Relaxed surfaces of Sr5Nb4O15 (P-3c1)

Miller indices refer to the conventional cell with roughly a = 5.7 Å, c = 23.0 Å. A slab's termination, or an adsorbate's site, needn't be the most stable one. Unless it was free, the lattice is the bulk crystal's, which may come from another functional.

A (11-22) slab (32 Nb, 120 O and 40 Sr atoms), relaxed in r2SCAN with the first 86 atoms held:
192
Lattice="9.8226 0 0 0 23.645 0 0 0 28.893" pbc="T T F"
O 0.589 5.362 12.101
O 5.953 5.365 12.091
Nb 4.911 11.121 12.192
Nb 0 22.943 12.192
O 3.28 10.254 12.35
O 6.542 12.595 12.287
O 0.589 17.125 12.345
O 5.953 17.122 12.355
Sr 6.548 0.436 12.473
Sr 1.637 12.258 12.473
O 4.408 19.388 12.594
O 8.694 19.391 12.584
O 1.631 0.647 12.795
Nb 3.274 1.674 12.779
O 4.911 2.909 12.834
Nb 8.186 13.497 12.779
O 4.408 7.482 12.935
O 8.694 7.479 12.944
Sr 0 2.851 13.07
Sr 4.911 14.673 13.07
O 0.503 10.042 13.206
O 6.04 10.045 13.196
O 0 14.615 13.306
O 3.28 16.877 13.345
Nb 6.548 4.028 13.361
Nb 1.637 15.85 13.361
O 0.503 21.781 13.546
O 6.04 21.778 13.556
Sr 3.274 5.266 13.667
Sr 8.186 17.088 13.667
O 4.322 0.4 13.796
O 8.781 0.402 13.786
O 1.632 7.27 13.79
O 8.191 4.93 13.853
Nb 0 6.403 13.948
Nb 4.911 18.226 13.948
O 4.322 12.162 14.039
O 8.781 12.159 14.049
Sr 6.548 7.759 14.283
O 2.666 14.362 14.328
O 7.156 14.362 14.328
Sr 1.637 19.582 14.283
O 3.28 21.569 14.402
O 6.543 18.92 14.491
O 2.666 2.482 14.565
O 7.156 2.482 14.565
Sr 3.274 9.085 14.61
Sr 8.186 20.907 14.61
O 1.042 4.685 14.844
O 5.501 4.682 14.854
Nb 0 10.441 14.945
Nb 4.911 22.263 14.945
O 1.631 11.915 15.04
O 8.191 9.574 15.103
O 1.042 16.442 15.107
O 5.501 16.445 15.097
Sr 6.548 11.578 15.226
Sr 1.637 23.401 15.226
O 3.783 18.711 15.337
O 9.319 18.708 15.347
Nb 8.186 0.994 15.532
Nb 3.274 12.816 15.532
O 6.542 23.612 15.548
O 0 2.229 15.587
O 3.783 6.799 15.697
O 9.319 6.802 15.687
Sr 4.911 2.171 15.823
Sr 0 13.993 15.823
O 1.128 9.365 15.949
O 5.415 9.362 15.958
Nb 1.637 3.348 16.114
O 4.911 13.935 16.059
Nb 6.548 15.17 16.114
O 8.191 16.197 16.098
O 1.128 21.098 16.309
O 5.415 21.101 16.299
Sr 8.186 4.586 16.42
Sr 3.274 16.408 16.42
O 6.543 6.59 16.543
O 3.869 23.367 16.538
O 9.233 23.364 16.548
O 3.28 4.249 16.606
Nb 4.911 5.723 16.701
Nb 0 17.546 16.701
O 3.869 11.479 16.802
O 9.233 11.482 16.792
O 1.124 11.307 7.806
O 6.673 22.643 8.236
O 3.915 0.164 8.349
O 4.377 12.986 8.836
O 8.983 13.519 8.821
Sr 3.201 10.691 9.015
Sr 8.892 22.282 9.013
O 7.152 3.924 9.144
O 9.201 1.221 9.248
Nb 0.12 11.902 9.186
Sr 1.957 1.115 9.332
O 2.54 3.511 9.324
Nb 5.444 23.451 9.271
O 8.374 10.887 9.432
Sr 6.82 12.829 9.635
O 1.748 13.445 9.678
O 0.957 17.712 9.834
Nb 8.115 2.597 9.925
O 5.511 18.162 9.947
O 8.935 20.12 9.917
O 6.437 1.373 9.977
Nb 3.475 13.97 10.078
O 9.738 3.777 10.167
O 3.583 8.275 10.184
Sr 4.894 3.426 10.269
Sr 0.02 15.366 10.275
O 4.867 15.42 10.253
O 1.232 10.775 10.467
O 5.426 10.789 10.479
O 8.146 17.403 10.532
O 6.383 7.535 10.585
Nb 6.42 16.734 10.622
Nb 1.72 4.457 10.688
O 5.201 22.263 10.691
O 1.052 22.737 10.676
O 3.338 5.591 10.912
Sr 3.126 17.722 10.924
O 3.757 1.24 11.019
Sr 8.09 5.866 10.988
Nb 0.021 18.89 10.984
Nb 4.684 7.163 11.129
Sr 6.692 20.171 11.34
O 9.191 12.65 11.43
O 8.19 22.603 11.42
O 3.897 12.885 11.537
O 7.52 14.953 11.498
Sr 1.609 8.676 11.595
O 2.344 15.147 11.612
O 1.627 19.7 11.628
Sr 8.131 10.218 11.712
O 7.682 2.906 11.816
Sr 3.19 21.575 11.91
O 2.203 3.273 12.016
O 7.619 13.571 16.877
Sr 6.632 18.914 16.983
O 2.14 13.939 17.077
Sr 1.691 6.626 17.181
O 7.478 1.697 17.281
Sr 8.214 8.169 17.298
O 8.195 20.789 17.265
O 2.303 1.891 17.395
O 5.926 3.959 17.356
O 0.632 4.194 17.463
O 1.632 17.886 17.473
Sr 3.13 20.318 17.553
Nb 5.138 9.681 17.764
Sr 1.732 10.978 17.905
O 6.066 15.604 17.874
Nb 9.802 21.599 17.909
O 6.485 11.253 17.981
Sr 6.697 22.767 17.969
Nb 8.102 12.387 18.205
O 8.77 17.752 18.217
O 4.622 18.226 18.202
Nb 3.403 0.11 18.271
O 3.44 9.309 18.308
O 4.396 6.055 18.414
O 8.591 6.069 18.426
O 1.676 23.086 18.361
O 4.956 1.424 18.64
Sr 9.803 1.478 18.618
Sr 4.929 13.418 18.624
O 6.24 8.569 18.709
O 0.084 13.067 18.726
Nb 6.348 2.875 18.815
O 3.386 15.472 18.916
O 4.312 22.328 18.946
Nb 1.708 14.247 18.968
O 0.888 20.369 18.976
O 8.866 22.777 19.059
O 8.075 3.399 19.215
Sr 3.002 4.015 19.258
O 1.448 5.957 19.461
O 7.283 13.333 19.569
O 0.622 15.623 19.645
Sr 7.866 15.729 19.561
Nb 4.379 17.038 19.622
Nb 9.703 4.942 19.707
O 2.671 12.92 19.749
Sr 6.622 6.153 19.878
Sr 0.931 18.207 19.88
O 0.839 3.325 20.072
O 5.446 3.858 20.057
O 5.907 16.68 20.544
O 3.15 17.846 20.657
O 8.699 5.537 21.087

A (10-12) slab (24 Nb, 90 O and 30 Sr atoms), relaxed in r2SCAN with the first 58 atoms held:
144
Lattice="5.6711 0 0 0 24.9681 0 0 0 28.8557" pbc="T T F"
O 0.361 11.083 11.959
O 2.475 23.567 11.959
O 4.118 5.782 12.125
O 4.389 18.266 12.125
Sr 2.836 3.344 12.215
O 5.428 3.344 12.215
Sr 0 15.828 12.215
O 3.079 15.828 12.215
O 4.118 0.906 12.305
O 4.389 13.39 12.305
O 1.292 5.604 12.541
O 2.475 8.089 12.471
O 1.543 18.088 12.541
O 0.361 20.573 12.471
Sr 0 8.636 12.699
Sr 2.836 21.12 12.699
Nb 0 1.585 13.243
Nb 2.836 14.069 13.243
Nb 2.836 6.708 13.655
Nb 0 19.192 13.655
O 4.068 10.236 13.937
O 4.439 22.72 13.937
Sr 0 12.253 14.247
Sr 2.836 24.737 14.247
O 1.539 2.461 14.279
O 1.296 14.945 14.279
O 0.261 0.026 14.363
O 4.429 7.249 14.434
O 2.574 12.51 14.363
O 4.078 19.733 14.434
O 1.242 9.99 14.512
O 1.593 22.474 14.512
O 3.097 4.73 14.583
O 5.41 17.214 14.583
O 4.375 2.295 14.667
Sr 0 4.987 14.699
O 4.132 14.779 14.667
Sr 2.836 17.471 14.699
O 1.603 7.003 15.008
O 1.233 19.487 15.008
Nb 2.836 10.532 15.291
Nb 0 23.016 15.291
Nb 2.836 3.17 15.702
Nb 0 15.654 15.702
Sr 0 8.603 16.247
Sr 2.836 21.088 16.247
O 4.379 11.636 16.405
O 4.128 24.12 16.405
O 3.196 9.151 16.475
O 5.31 21.635 16.475
O 1.282 3.849 16.64
O 1.554 16.333 16.64
Sr 0 1.412 16.731
O 2.592 1.412 16.731
O 0.243 13.896 16.731
Sr 2.836 13.896 16.731
O 1.554 11.458 16.821
O 1.282 23.942 16.821
O 3.374 4.139 7.262
O 5.133 16.623 7.262
Sr 5.468 5.066 7.63
Sr 3.038 17.55 7.63
O 5.036 10.032 7.676
O 3.471 22.516 7.676
O 1.026 2.855 8.047
O 1.81 15.339 8.047
O 4.6 7.229 8.055
O 3.906 19.713 8.055
Sr 2.804 10.723 8.175
Sr 0.032 23.207 8.175
Nb 2.598 3.459 8.769
Nb 0.238 15.943 8.769
Nb 5.416 8.696 8.858
Nb 3.09 21.181 8.858
O 1.632 8.841 9.001
O 1.203 21.325 9.001
O 1.397 12.157 9.511
O 1.439 24.641 9.511
O 4.593 4.315 9.754
O 3.913 16.799 9.754
Sr 5.554 1.769 9.94
O 3.062 1.975 9.903
O 4.118 12.009 9.926
Sr 2.953 14.253 9.94
O 5.445 14.459 9.903
O 4.389 24.493 9.926
O 1.749 4.654 9.976
O 1.087 17.138 9.976
Sr 2.829 7.038 10.15
Sr 0.007 19.522 10.15
O 4.318 9.129 10.339
O 4.188 21.613 10.339
O 0.238 6.897 10.384
O 2.598 19.381 10.384
Nb 0.064 12.461 10.724
Nb 2.771 24.945 10.724
Nb 5.635 5.236 11.162
Nb 2.872 17.72 11.162
Sr 2.915 10.666 11.766
Sr 5.592 23.15 11.766
O 1.305 1.075 11.905
O 1.53 13.559 11.905
O 4.155 3.673 17.052
O 5.309 6.161 17.118
O 4.352 16.157 17.052
O 3.198 18.645 17.118
Sr 2.788 6.583 17.205
Sr 0.047 19.067 17.205
Nb 5.655 11.931 17.784
Nb 2.851 24.415 17.784
Nb 0.005 4.743 18.259
Nb 2.831 17.227 18.259
O 1.353 8.075 18.448
O 1.483 20.56 18.448
O 5.392 10.282 18.473
O 3.114 22.766 18.473
O 4.569 0.223 18.877
Sr 2.879 10.051 18.857
O 3.938 12.707 18.877
Sr 5.627 22.535 18.857
O 0.283 2.678 19.009
Sr 2.875 2.938 19.004
O 1.658 5.127 19.018
O 2.552 15.162 19.009
Sr 5.632 15.422 19.004
O 1.178 17.611 19.018
O 1.917 0.411 19.379
O 0.919 12.895 19.379
O 4.379 4.877 19.551
O 4.128 17.361 19.551
O 4.096 8.214 19.821
O 4.411 20.698 19.821
Nb 0.211 1.049 19.954
Nb 0.338 8.41 20.016
Nb 2.625 13.533 19.954
Nb 2.497 20.894 20.016
O 1.25 9.822 20.683
O 1.586 22.306 20.683
Sr 3.028 6.429 20.885
Sr 5.479 18.913 20.885
O 0.738 7.036 21.159
O 2.098 19.52 21.159
O 5.51 1.328 21.625
O 2.997 13.812 21.625
